Relaxed structures from a DFT study of CoH(PF3)4 adsorbed on Al/Co-terminated CoAl(110) precovered with 1.9 PF3 per nm²

They can include metastable forms and reference structures, such as a clean host or a free molecule. Learned potentials proposed many of the starting structures, and made any amorphous part.

A slab (Al56Co56F9P3), relaxed in rev-vdW-DF2 with the first 56 atoms held:
124
Lattice="13.9062 0 0 -4.6354 11.472 0 0 0 22.5" pbc="T T F"
Al 0 0 6
Al 6.953 0 6
Co 4.635 0.819 6
Co 11.589 0.819 6
Al 2.318 1.639 6
Al 9.271 1.639 6
Co 0 2.458 6
Co 6.953 2.458 6
Al 4.635 3.278 6
Al 11.589 3.278 6
Co 2.318 4.097 6
Co 9.271 4.097 6
Al 0 4.917 6
Al 6.953 4.917 6
Co -2.318 5.736 6
Co 4.635 5.736 6
Al 2.318 6.555 6
Al 9.271 6.555 6
Co 0 7.375 6
Co 6.953 7.375 6
Al -2.318 8.194 6
Al 4.635 8.194 6
Co 2.318 9.014 6
Co 9.271 9.014 6
Al 0 9.833 6
Al 6.953 9.833 6
Co -2.318 10.653 6
Co 4.635 10.653 6
Al 3.477 0 8.007
Al 10.43 0 8.007
Co 1.159 0.819 8.007
Co 8.112 0.819 8.007
Al 5.794 1.639 8.007
Al 12.747 1.639 8.007
Co 3.477 2.458 8.007
Co 10.43 2.458 8.007
Al 1.159 3.278 8.007
Al 8.112 3.278 8.007
Co -1.159 4.097 8.007
Co 5.794 4.097 8.007
Al 3.477 4.917 8.007
Al 10.43 4.917 8.007
Co 1.159 5.736 8.007
Co 8.112 5.736 8.007
Al -1.159 6.555 8.007
Al 5.794 6.555 8.007
Co 3.477 7.375 8.007
Co 10.43 7.375 8.007
Al 1.159 8.194 8.007
Al 8.112 8.194 8.007
Co -1.159 9.014 8.007
Co 5.794 9.014 8.007
Al -3.477 9.833 8.007
Al 3.477 9.833 8.007
Co 1.159 10.653 8.007
Co 8.112 10.653 8.007
Al 0.001 0.001 10.013
Co 4.631 0.82 9.987
Co 11.591 0.827 9.989
Al 2.313 1.634 10.011
Al 9.28 1.642 10.026
Co 0.001 2.457 9.99
Co 6.955 2.46 10.032
Al 4.63 3.273 10.024
Al 11.595 3.283 10.011
Co 2.315 4.092 9.989
Co 9.276 4.101 9.987
Al -0.004 4.912 10.012
Al 6.96 4.921 10.022
Co -2.317 5.737 9.99
Co 4.635 5.734 10.032
Al 2.31 6.549 10.025
Al 9.276 6.56 10.012
Co -0.003 7.368 9.986
Co 6.958 7.376 9.986
Al -2.32 8.193 10.012
Al 4.64 8.196 10.021
Co 2.325 8.992 10.007
Co 9.271 9.016 9.992
Al -0.009 9.832 10.007
Al 6.961 9.836 10.007
Co -2.319 10.65 9.992
Co 4.625 10.671 10.01
Al 2.312 11.47 10.02
Co 1.162 0.816 11.936
Co 3.452 2.439 11.94
Co 10.46 2.476 11.937
Co -1.158 4.098 11.94
Co 1.138 5.721 11.938
Co 8.132 5.75 11.938
Co 10.428 7.379 11.936
Co -1.169 9.012 11.934
Co 5.822 9.03 11.926
Co 1.139 10.644 11.926
Co 8.116 10.653 11.937
Al 8.15 3.281 12.048
Al 5.809 6.588 12.049
Al 3.477 9.819 12.035
Al 10.465 0.004 12.087
Co 8.112 0.812 12.097
Al 5.768 1.631 12.055
Al 12.765 1.637 12.137
Al 1.142 3.265 12.139
Co 5.81 4.106 12.091
Al 3.461 4.889 12.056
Al 10.447 4.932 12.139
Al -1.171 6.556 12.14
Co 3.46 7.367 12.1
Al 1.111 8.199 12.078
Al 8.129 8.206 12.144
Al -3.479 9.834 12.139
Al -1.174 11.456 12.142
P 8.079 0.659 14.134
P 5.974 4.211 14.122
P 3.296 7.361 14.139
F 3.75 10.733 14.841
F 7.299 3.714 14.86
F 5.926 5.616 14.874
F 3.108 5.992 14.93
F 2.087 8.119 14.853
F 6.748 0.954 14.954
F 9.059 1.512 15.04
F 4.949 3.465 15.068
F 4.436 7.957 15.056

A slab (Al56Co56F9P3), relaxed in rev-vdW-DF2 with the first 56 atoms held:
124
Lattice="13.9062 0 0 -4.6354 11.472 0 0 0 22.5" pbc="T T F"
Al 0 0 6
Al 6.953 0 6
Co 4.635 0.819 6
Co 11.589 0.819 6
Al 2.318 1.639 6
Al 9.271 1.639 6
Co 0 2.458 6
Co 6.953 2.458 6
Al 4.635 3.278 6
Al 11.589 3.278 6
Co 2.318 4.097 6
Co 9.271 4.097 6
Al 0 4.917 6
Al 6.953 4.917 6
Co -2.318 5.736 6
Co 4.635 5.736 6
Al 2.318 6.555 6
Al 9.271 6.555 6
Co 0 7.375 6
Co 6.953 7.375 6
Al -2.318 8.194 6
Al 4.635 8.194 6
Co 2.318 9.014 6
Co 9.271 9.014 6
Al 0 9.833 6
Al 6.953 9.833 6
Co -2.318 10.653 6
Co 4.635 10.653 6
Al 3.477 0 8.007
Al 10.43 0 8.007
Co 1.159 0.819 8.007
Co 8.112 0.819 8.007
Al 5.794 1.639 8.007
Al 12.747 1.639 8.007
Co 3.477 2.458 8.007
Co 10.43 2.458 8.007
Al 1.159 3.278 8.007
Al 8.112 3.278 8.007
Co -1.159 4.097 8.007
Co 5.794 4.097 8.007
Al 3.477 4.917 8.007
Al 10.43 4.917 8.007
Co 1.159 5.736 8.007
Co 8.112 5.736 8.007
Al -1.159 6.555 8.007
Al 5.794 6.555 8.007
Co 3.477 7.375 8.007
Co 10.43 7.375 8.007
Al 1.159 8.194 8.007
Al 8.112 8.194 8.007
Co -1.159 9.014 8.007
Co 5.794 9.014 8.007
Al -3.477 9.833 8.007
Al 3.477 9.833 8.007
Co 1.159 10.653 8.007
Co 8.112 10.653 8.007
Al 6.956 0.003 10.003
Al 13.904 0.002 10.009
Co 4.631 0.82 9.988
Co 11.589 0.82 9.994
Al 2.312 1.638 10.008
Al 9.275 1.638 10.007
Co -0.002 2.46 9.99
Co 6.941 2.481 10.012
Al 4.634 3.274 10.025
Al 11.59 3.278 10.012
Co 2.319 4.093 9.988
Co 9.273 4.103 9.989
Al -0.002 4.91 10.007
Al 6.961 4.92 10.028
Co 4.638 5.738 10.03
Co 11.585 5.736 9.987
Al 2.315 6.551 10.023
Al 9.272 6.557 10.01
Co -0.016 7.387 10.008
Co 6.957 7.378 9.988
Al -2.324 8.189 10.03
Al 4.64 8.2 10.024
Co 2.329 8.996 10.011
Co 9.271 9.011 9.989
Al -0.002 9.836 10.022
Al 6.957 9.837 10.011
Co -2.307 10.63 10.009
Co 4.642 10.65 9.987
Co 1.154 0.821 11.926
Co 8.115 0.821 11.922
Co 3.459 2.447 11.938
Co 10.436 2.455 11.932
Co -1.152 4.093 11.935
Co 1.142 5.718 11.929
Co 8.137 5.75 11.944
Co 10.412 7.36 11.942
Co 5.81 9.03 11.937
Co 1.17 10.663 11.922
Co 8.106 10.661 11.937
Al 1.149 8.19 12.042
Al 3.46 0.014 12.09
Al 10.431 0.013 12.139
Al 5.803 1.618 12.084
Al 12.75 1.641 12.139
Al 1.146 3.264 12.142
Al 8.146 3.266 12.083
Co 5.795 4.098 12.099
Al 3.459 4.904 12.054
Al 10.442 4.903 12.14
Al -1.169 6.521 12.091
Al 5.816 6.572 12.054
Co 3.48 7.383 12.101
Al 8.117 8.21 12.136
Co -1.162 9.007 12.105
Al -3.505 9.849 12.088
Al 3.482 9.869 12.082
P 5.861 4.053 14.141
P 3.4 7.435 14.143
P -1.184 8.998 14.151
F 6.995 3.235 14.907
F 2.274 8.284 14.889
F -2.536 9.275 14.945
F 4.646 3.483 14.984
F 6.049 5.397 14.971
F 3.177 6.102 14.979
F -0.777 7.693 14.963
F 4.615 7.99 14.996
F -0.289 10.013 14.977

A slab (Al56Co56F9P3), relaxed in rev-vdW-DF2 with the first 56 atoms held:
124
Lattice="13.9062 0 0 -4.6354 11.472 0 0 0 22.5" pbc="T T F"
Al 0 0 6
Al 6.953 0 6
Co 4.635 0.819 6
Co 11.589 0.819 6
Al 2.318 1.639 6
Al 9.271 1.639 6
Co 0 2.458 6
Co 6.953 2.458 6
Al 4.635 3.278 6
Al 11.589 3.278 6
Co 2.318 4.097 6
Co 9.271 4.097 6
Al 0 4.917 6
Al 6.953 4.917 6
Co -2.318 5.736 6
Co 4.635 5.736 6
Al 2.318 6.555 6
Al 9.271 6.555 6
Co 0 7.375 6
Co 6.953 7.375 6
Al -2.318 8.194 6
Al 4.635 8.194 6
Co 2.318 9.014 6
Co 9.271 9.014 6
Al 0 9.833 6
Al 6.953 9.833 6
Co -2.318 10.653 6
Co 4.635 10.653 6
Al 3.477 0 8.007
Al 10.43 0 8.007
Co 1.159 0.819 8.007
Co 8.112 0.819 8.007
Al 5.794 1.639 8.007
Al 12.747 1.639 8.007
Co 3.477 2.458 8.007
Co 10.43 2.458 8.007
Al 1.159 3.278 8.007
Al 8.112 3.278 8.007
Co -1.159 4.097 8.007
Co 5.794 4.097 8.007
Al 3.477 4.917 8.007
Al 10.43 4.917 8.007
Co 1.159 5.736 8.007
Co 8.112 5.736 8.007
Al -1.159 6.555 8.007
Al 5.794 6.555 8.007
Co 3.477 7.375 8.007
Co 10.43 7.375 8.007
Al 1.159 8.194 8.007
Al 8.112 8.194 8.007
Co -1.159 9.014 8.007
Co 5.794 9.014 8.007
Al -3.477 9.833 8.007
Al 3.477 9.833 8.007
Co 1.159 10.653 8.007
Co 8.112 10.653 8.007
Al 6.956 0.003 10.003
Al 13.903 0.003 10.009
Co 4.631 0.82 9.988
Co 11.589 0.82 9.994
Al 2.312 1.638 10.008
Al 9.275 1.638 10.007
Co -0.002 2.46 9.99
Co 6.942 2.481 10.012
Al 4.634 3.274 10.025
Al 11.59 3.278 10.012
Co 2.319 4.093 9.988
Co 9.273 4.103 9.989
Al -0.002 4.91 10.007
Al 6.961 4.921 10.027
Co 4.638 5.738 10.03
Co 11.585 5.736 9.987
Al 2.315 6.551 10.023
Al 9.272 6.557 10.01
Co -0.016 7.387 10.008
Co 6.957 7.378 9.988
Al -2.324 8.189 10.03
Al 4.64 8.2 10.024
Co 2.329 8.996 10.012
Co 9.27 9.011 9.988
Al -0.002 9.836 10.023
Al 6.957 9.837 10.011
Co -2.307 10.631 10.009
Co 4.642 10.649 9.987
Co 1.155 0.821 11.926
Co 8.114 0.82 11.922
Co 3.459 2.447 11.938
Co 10.437 2.456 11.932
Co -1.152 4.093 11.935
Co 1.142 5.718 11.929
Co 8.137 5.75 11.943
Co 10.412 7.36 11.942
Co 5.811 9.031 11.937
Co 1.171 10.664 11.923
Co 8.105 10.661 11.937
Al 1.147 8.192 12.043
Al 3.461 0.013 12.09
Al 10.43 0.013 12.139
Al 5.803 1.62 12.086
Al 12.751 1.64 12.139
Al 1.146 3.265 12.142
Al 8.147 3.264 12.081
Co 5.799 4.101 12.099
Al 3.46 4.901 12.055
Al 10.442 4.903 12.14
Al -1.169 6.52 12.091
Al 5.815 6.575 12.054
Co 3.478 7.381 12.1
Al 8.117 8.21 12.137
Co -1.164 9.006 12.105
Al -3.507 9.85 12.086
Al 3.482 9.867 12.084
P 5.891 4.069 14.14
P 3.383 7.418 14.141
P -1.205 8.998 14.151
F 7.057 3.285 14.894
F 2.228 8.229 14.884
F -2.557 9.312 14.932
F 4.704 3.473 15.003
F 6.057 5.423 14.961
F 3.19 6.073 14.968
F -0.842 7.681 14.967
F 4.575 8 15.007
F -0.29 9.986 14.987

A slab (Al56Co56F9P3), relaxed in rev-vdW-DF2 with the first 56 atoms held:
124
Lattice="13.9062 0 0 -4.6354 11.472 0 0 0 22.5" pbc="T T F"
Al 0 0 6
Al 6.953 0 6
Co 4.635 0.819 6
Co 11.589 0.819 6
Al 2.318 1.639 6
Al 9.271 1.639 6
Co 0 2.458 6
Co 6.953 2.458 6
Al 4.635 3.278 6
Al 11.589 3.278 6
Co 2.318 4.097 6
Co 9.271 4.097 6
Al 0 4.917 6
Al 6.953 4.917 6
Co -2.318 5.736 6
Co 4.635 5.736 6
Al 2.318 6.555 6
Al 9.271 6.555 6
Co 0 7.375 6
Co 6.953 7.375 6
Al -2.318 8.194 6
Al 4.635 8.194 6
Co 2.318 9.014 6
Co 9.271 9.014 6
Al 0 9.833 6
Al 6.953 9.833 6
Co -2.318 10.653 6
Co 4.635 10.653 6
Al 3.477 0 8.007
Al 10.43 0 8.007
Co 1.159 0.819 8.007
Co 8.112 0.819 8.007
Al 5.794 1.639 8.007
Al 12.747 1.639 8.007
Co 3.477 2.458 8.007
Co 10.43 2.458 8.007
Al 1.159 3.278 8.007
Al 8.112 3.278 8.007
Co -1.159 4.097 8.007
Co 5.794 4.097 8.007
Al 3.477 4.917 8.007
Al 10.43 4.917 8.007
Co 1.159 5.736 8.007
Co 8.112 5.736 8.007
Al -1.159 6.555 8.007
Al 5.794 6.555 8.007
Co 3.477 7.375 8.007
Co 10.43 7.375 8.007
Al 1.159 8.194 8.007
Al 8.112 8.194 8.007
Co -1.159 9.014 8.007
Co 5.794 9.014 8.007
Al -3.477 9.833 8.007
Al 3.477 9.833 8.007
Co 1.159 10.653 8.007
Co 8.112 10.653 8.007
Al 0.001 0.001 10.013
Co 4.633 0.817 9.987
Co 11.591 0.822 9.989
Al 2.317 1.638 10.012
Al 9.278 1.64 10.024
Co 6.966 2.438 10.007
Co 0.001 2.46 9.993
Al 4.632 3.275 10.003
Al 11.596 3.28 10.009
Co 2.314 4.097 9.989
Co 9.262 4.116 10.011
Al -0.001 4.915 10.012
Al 6.951 4.914 10.021
Co -2.316 5.741 9.989
Co 4.62 5.753 10.007
Al 2.313 6.551 10.03
Al 9.277 6.56 10.028
Co -0.001 7.371 9.988
Co 6.968 7.357 10.007
Al -2.315 8.197 10.011
Al 4.639 8.197 10.02
Co 2.325 8.994 10.009
Co 9.275 9.014 9.991
Al -0.006 9.833 10.008
Al 6.957 9.836 10.005
Co -2.319 10.652 9.993
Co 4.622 10.671 10.007
Al 2.311 11.47 10.025
Co 1.16 0.821 11.934
Co 3.475 2.457 11.936
Co 10.454 2.471 11.926
Co -1.15 4.096 11.941
Co 5.777 4.083 11.918
Co 1.145 5.722 11.94
Co 10.447 7.392 11.937
Co -1.164 9.019 11.939
Co 5.814 9.028 11.919
Co 1.136 10.642 11.928
Co 8.113 10.654 11.939
Al 8.111 3.275 12.046
Al 5.791 6.556 12.045
Al 3.474 9.829 12.046
Al 3.466 0.003 12.14
Co 8.115 0.821 12.107
Al 5.762 1.639 12.09
Al 12.76 1.637 12.137
Al 1.159 3.267 12.139
Al 3.47 4.885 12.091
Al 10.463 4.917 12.089
Co 8.118 5.74 12.107
Al -1.156 6.557 12.136
Co 3.475 7.373 12.11
Al 1.124 8.196 12.089
Al 8.116 8.222 12.093
Al -3.475 9.847 12.136
Al 5.823 11.469 12.091
P 8.089 0.803 14.152
P 8.092 5.703 14.15
P 3.448 7.351 14.157
F 8.563 4.409 14.95
F 6.727 5.904 14.944
F 3.54 5.974 14.949
F 3.255 10.905 14.94
F 9.341 1.302 14.988
F 6.994 1.624 14.963
F 8.939 6.745 14.997
F 2.194 7.921 14.954
F 4.555 8.113 14.994

A slab (Al56Co57F21HP7), relaxed in rev-vdW-DF2 with the first 56 atoms held:
142
Lattice="13.9062 0 0 -4.6354 11.472 0 0 0 27.5" pbc="T T F"
Al 0 0 6
Al 6.953 0 6
Co 4.635 0.819 6
Co 11.589 0.819 6
Al 2.318 1.639 6
Al 9.271 1.639 6
Co 0 2.458 6
Co 6.953 2.458 6
Al 4.635 3.278 6
Al 11.589 3.278 6
Co 2.318 4.097 6
Co 9.271 4.097 6
Al 0 4.917 6
Al 6.953 4.917 6
Co -2.318 5.736 6
Co 4.635 5.736 6
Al 2.318 6.555 6
Al 9.271 6.555 6
Co 0 7.375 6
Co 6.953 7.375 6
Al -2.318 8.194 6
Al 4.635 8.194 6
Co 2.318 9.014 6
Co 9.271 9.014 6
Al 0 9.833 6
Al 6.953 9.833 6
Co -2.318 10.653 6
Co 4.635 10.653 6
Al 3.477 0 8.007
Al 10.43 0 8.007
Co 1.159 0.819 8.007
Co 8.112 0.819 8.007
Al 5.794 1.639 8.007
Al 12.747 1.639 8.007
Co 3.477 2.458 8.007
Co 10.43 2.458 8.007
Al 1.159 3.278 8.007
Al 8.112 3.278 8.007
Co -1.159 4.097 8.007
Co 5.794 4.097 8.007
Al 3.477 4.917 8.007
Al 10.43 4.917 8.007
Co 1.159 5.736 8.007
Co 8.112 5.736 8.007
Al -1.159 6.555 8.007
Al 5.794 6.555 8.007
Co 3.477 7.375 8.007
Co 10.43 7.375 8.007
Al 1.159 8.194 8.007
Al 8.112 8.194 8.007
Co -1.159 9.014 8.007
Co 5.794 9.014 8.007
Al -3.477 9.833 8.007
Al 3.477 9.833 8.007
Co 1.159 10.653 8.007
Co 8.112 10.653 8.007
Al 0.002 0.001 10.011
Al 6.946 -0.001 10.025
Co 4.633 0.817 9.99
Co 11.59 0.821 9.985
Al 2.316 1.637 10.014
Al 9.276 1.64 10.026
Co 6.967 2.44 10.008
Co 0.001 2.46 9.989
Al 4.632 3.275 10.005
Al 11.594 3.279 10.007
Co 2.314 4.097 9.99
Co 9.263 4.117 10.01
Al -0.002 4.915 10.01
Al 6.95 4.914 10.022
Co -2.316 5.74 9.988
Co 4.621 5.754 10.008
Al 2.312 6.551 10.028
Al 9.276 6.56 10.03
Co -0.001 7.37 9.989
Co 6.969 7.357 10.007
Al -2.316 8.196 10.012
Al 4.638 8.197 10.021
Co 2.326 8.995 10.012
Co 9.275 9.014 9.989
Al -0.007 9.831 10.009
Al 6.957 9.836 10.003
Co -2.319 10.651 9.993
Co 4.623 10.673 10.007
Co 1.155 0.818 11.939
Co 3.476 2.457 11.938
Co 10.451 2.468 11.929
Co -1.152 4.094 11.937
Co 5.774 4.082 11.92
Co 1.142 5.719 11.937
Co 10.444 7.39 11.94
Co -1.166 9.016 11.941
Co 5.811 9.026 11.918
Co 1.133 10.64 11.927
Co 8.115 10.655 11.935
Al 8.113 3.283 12.05
Al 5.799 6.554 12.048
Al 3.477 9.836 12.047
Al 3.462 0.001 12.14
Co 8.11 0.818 12.111
Al 5.766 1.642 12.092
Al 12.759 1.636 12.119
Al 1.158 3.264 12.127
Al 3.473 4.889 12.093
Al 10.465 4.915 12.086
Co 8.116 5.739 12.114
Al -1.161 6.557 12.137
Co 3.471 7.37 12.109
Al 1.126 8.194 12.091
Al 8.118 8.226 12.088
Al -3.474 9.844 12.14
Al 5.826 11.47 12.089
P 8.126 0.835 14.157
P 8.162 5.769 14.161
P 3.498 7.403 14.153
F 8.291 2.207 14.947
F 4.86 7.18 14.946
F 9.233 0.035 14.973
F 6.88 0.309 14.986
F 7.058 5.016 15.011
F 9.419 5.193 14.952
F 2.636 6.372 14.999
F 8.085 7.149 14.952
F 3.048 8.703 14.956
H 0.219 1.274 15.069
F 11.373 2.343 15.381
F 2.474 3.122 15.433
F -0.862 4.03 15.427
F -3.964 9.86 15.437
F 7.648 10.471 15.376
F 3.12 0.837 15.509
P 12.65 2.727 16.23
P 8.936 10.787 16.231
P 2.157 1.826 16.279
Co 0.185 1.285 16.574
F 11.905 3.431 17.432
F 8.646 9.804 17.433
F 3.104 2.133 17.505
P 0.151 1.279 18.65
F 1.118 0.311 19.423
F 12.72 0.912 19.388
F 0.486 2.607 19.42

A slab (Al56Co57F21HP7), relaxed in rev-vdW-DF2 with the first 56 atoms held:
142
Lattice="13.9062 0 0 -4.6354 11.472 0 0 0 27.5" pbc="T T F"
Al 0 0 6
Al 6.953 0 6
Co 4.635 0.819 6
Co 11.589 0.819 6
Al 2.318 1.639 6
Al 9.271 1.639 6
Co 0 2.458 6
Co 6.953 2.458 6
Al 4.635 3.278 6
Al 11.589 3.278 6
Co 2.318 4.097 6
Co 9.271 4.097 6
Al 0 4.917 6
Al 6.953 4.917 6
Co -2.318 5.736 6
Co 4.635 5.736 6
Al 2.318 6.555 6
Al 9.271 6.555 6
Co 0 7.375 6
Co 6.953 7.375 6
Al -2.318 8.194 6
Al 4.635 8.194 6
Co 2.318 9.014 6
Co 9.271 9.014 6
Al 0 9.833 6
Al 6.953 9.833 6
Co -2.318 10.653 6
Co 4.635 10.653 6
Al 3.477 0 8.007
Al 10.43 0 8.007
Co 1.159 0.819 8.007
Co 8.112 0.819 8.007
Al 5.794 1.639 8.007
Al 12.747 1.639 8.007
Co 3.477 2.458 8.007
Co 10.43 2.458 8.007
Al 1.159 3.278 8.007
Al 8.112 3.278 8.007
Co -1.159 4.097 8.007
Co 5.794 4.097 8.007
Al 3.477 4.917 8.007
Al 10.43 4.917 8.007
Co 1.159 5.736 8.007
Co 8.112 5.736 8.007
Al -1.159 6.555 8.007
Al 5.794 6.555 8.007
Co 3.477 7.375 8.007
Co 10.43 7.375 8.007
Al 1.159 8.194 8.007
Al 8.112 8.194 8.007
Co -1.159 9.014 8.007
Co 5.794 9.014 8.007
Al -3.477 9.833 8.007
Al 3.477 9.833 8.007
Co 1.159 10.653 8.007
Co 8.112 10.653 8.007
Al 6.96 0.001 10.025
Al 13.904 -0.001 10.011
Co 4.648 0.799 10.007
Co 11.59 0.821 9.993
Al 2.315 1.637 10.003
Al 9.278 1.641 10.009
Co -0.004 2.458 9.989
Co 6.944 2.477 10.011
Al 4.633 3.276 10.021
Al 11.587 3.276 10.012
Co 2.302 4.115 10.007
Co 9.272 4.102 9.989
Al -0.005 4.912 10.03
Al 6.959 4.921 10.028
Co 4.65 5.718 10.008
Co 11.587 5.732 9.988
Al 2.321 6.558 10.022
Al 9.273 6.557 10.01
Co 0.008 7.355 10.01
Co 6.956 7.375 9.99
Al -2.323 8.194 10.007
Al 4.639 8.197 10.005
Co 2.304 9.032 10.008
Co 9.27 9.012 9.989
Al -0.005 9.832 10.026
Al 6.955 9.836 10.014
Co -2.319 10.651 9.985
Co 4.638 10.655 9.99
Co 1.156 0.818 11.935
Co 8.138 0.832 11.927
Co 3.461 2.447 11.918
Co 10.438 2.456 11.941
Co -1.173 4.083 11.94
Co 8.13 5.753 11.936
Co 3.497 7.39 11.92
Co 10.423 7.378 11.937
Co -1.18 9.005 11.929
Co 5.795 9.015 11.938
Co 8.116 10.655 11.939
Al 5.794 1.636 12.047
Al 3.472 4.918 12.049
Al 1.158 8.19 12.05
Al 3.445 0.003 12.089
Al 10.444 -0.001 12.14
Al 12.745 1.629 12.139
Al 1.153 3.246 12.088
Al 8.145 3.277 12.09
Co 5.802 4.103 12.109
Al 10.432 4.915 12.137
Co 1.155 5.733 12.114
Al -1.194 6.557 12.086
Al 5.798 6.583 12.093
Al 8.113 8.209 12.127
Al -3.488 9.837 12.119
Al 3.505 9.831 12.092
Co 1.161 10.654 12.111
P 5.778 4.076 14.152
P 1.108 5.703 14.161
P 1.142 10.637 14.157
F 1.003 9.261 14.947
F 6.11 2.74 14.954
F 1.214 4.324 14.952
F 4.444 4.421 14.95
F 6.732 5.024 14.997
F -0.163 6.25 14.951
F 2.193 6.478 15.013
F 2.377 11.186 14.988
F 0.02 11.415 14.972
H 9.077 10.223 15.062
F 1.643 1.038 15.376
F -0.655 1.636 15.425
F 10.15 7.462 15.436
F 6.826 8.368 15.432
F -2.088 9.148 15.354
F 6.173 10.652 15.502
P 0.353 0.715 16.224
P -3.355 8.772 16.221
P 7.14 9.668 16.274
Co 9.111 10.215 16.566
F 0.63 1.7 17.428
F -2.596 8.081 17.422
F 6.195 9.362 17.502
P 9.148 10.223 18.643
F 8.83 8.892 19.414
F -3.425 10.606 19.378
F 8.171 11.18 19.416

A slab (Al56Co57F21HP7), relaxed in rev-vdW-DF2 with the first 56 atoms held:
142
Lattice="13.9062 0 0 -4.6354 11.472 0 0 0 27.5" pbc="T T F"
Al 0 0 6
Al 6.953 0 6
Co 4.635 0.819 6
Co 11.589 0.819 6
Al 2.318 1.639 6
Al 9.271 1.639 6
Co 0 2.458 6
Co 6.953 2.458 6
Al 4.635 3.278 6
Al 11.589 3.278 6
Co 2.318 4.097 6
Co 9.271 4.097 6
Al 0 4.917 6
Al 6.953 4.917 6
Co -2.318 5.736 6
Co 4.635 5.736 6
Al 2.318 6.555 6
Al 9.271 6.555 6
Co 0 7.375 6
Co 6.953 7.375 6
Al -2.318 8.194 6
Al 4.635 8.194 6
Co 2.318 9.014 6
Co 9.271 9.014 6
Al 0 9.833 6
Al 6.953 9.833 6
Co -2.318 10.653 6
Co 4.635 10.653 6
Al 3.477 0 8.007
Al 10.43 0 8.007
Co 1.159 0.819 8.007
Co 8.112 0.819 8.007
Al 5.794 1.639 8.007
Al 12.747 1.639 8.007
Co 3.477 2.458 8.007
Co 10.43 2.458 8.007
Al 1.159 3.278 8.007
Al 8.112 3.278 8.007
Co -1.159 4.097 8.007
Co 5.794 4.097 8.007
Al 3.477 4.917 8.007
Al 10.43 4.917 8.007
Co 1.159 5.736 8.007
Co 8.112 5.736 8.007
Al -1.159 6.555 8.007
Al 5.794 6.555 8.007
Co 3.477 7.375 8.007
Co 10.43 7.375 8.007
Al 1.159 8.194 8.007
Al 8.112 8.194 8.007
Co -1.159 9.014 8.007
Co 5.794 9.014 8.007
Al -3.477 9.833 8.007
Al 3.477 9.833 8.007
Co 1.159 10.653 8.007
Co 8.112 10.653 8.007
Al 0.002 0.002 10.011
Al 6.956 0.003 10.021
Co 4.644 0.799 10.01
Co 11.593 0.82 9.991
Al 2.312 1.638 10.008
Al 9.275 1.642 10.006
Co -0.001 2.457 9.991
Co 6.94 2.477 10.008
Al 4.63 3.276 10.026
Al 11.591 3.28 10.015
Co 2.314 4.094 9.987
Co 9.273 4.099 9.989
Al -0.003 4.914 10.013
Al 6.96 4.918 10.024
Co -2.317 5.738 9.991
Co 4.648 5.716 10.008
Al 2.314 6.552 10.004
Al 9.277 6.558 10.008
Co -0.004 7.374 9.988
Co 6.944 7.395 10.012
Al -2.319 8.194 10.01
Al 4.633 8.192 10.02
Co 2.302 9.031 10.007
Co 9.272 9.019 9.989
Al -0.005 9.829 10.029
Al 6.958 9.838 10.03
Co -2.318 10.648 9.988
Co 4.65 10.635 10.007
Co 1.154 0.822 11.937
Co 8.132 0.834 11.919
Co 3.454 2.448 11.928
Co 10.433 2.46 11.941
Co -1.157 4.1 11.946
Co 1.155 5.731 11.937
Co 8.136 5.749 11.926
Co 3.459 7.361 11.917
Co 10.437 7.374 11.936
Co -1.172 9 11.939
Co 8.129 10.669 11.938
Al 5.794 6.554 12.047
Al 3.473 9.836 12.044
Al 3.441 0.002 12.091
Al 10.435 0.028 12.091
Al 5.793 1.634 12.051
Al 12.752 1.653 12.133
Al 1.147 3.276 12.135
Al 8.141 3.275 12.092
Co 5.797 4.099 12.111
Al 3.444 4.916 12.086
Al 10.443 4.915 12.13
Al -1.159 6.545 12.128
Al 1.152 8.161 12.088
Al 8.145 8.197 12.091
Co 5.794 9.016 12.111
Al -3.475 9.835 12.138
Co 1.156 10.648 12.113
P 5.774 4.094 14.157
P 5.768 8.99 14.156
P 1.125 10.61 14.159
F 4.389 8.912 14.945
F 1.174 9.225 14.943
F 5.524 2.74 14.956
H -1.227 4.441 15.048
F 7.046 4.552 14.988
F 4.713 4.965 14.966
F 6.496 7.832 14.971
F 6.376 10.197 14.994
F -0.108 11.213 14.964
F 2.258 11.33 15.003
F 12.658 1.52 15.361
F 10.486 2.48 15.437
F 1.577 3.569 15.375
F 1.305 5.928 15.395
F 10.137 5.909 15.443
F -1.85 7.308 15.431
P 11.853 2.578 16.221
P 0.807 4.672 16.211
P -2.423 6.085 16.253
Co -1.217 4.436 16.556
F 11.479 1.628 17.427
F 1.827 4.775 17.413
F 10.896 6.901 17.471
P -1.196 4.417 18.633
F -0.374 3.303 19.374
F 11.351 4.259 19.405
F -0.636 5.669 19.399
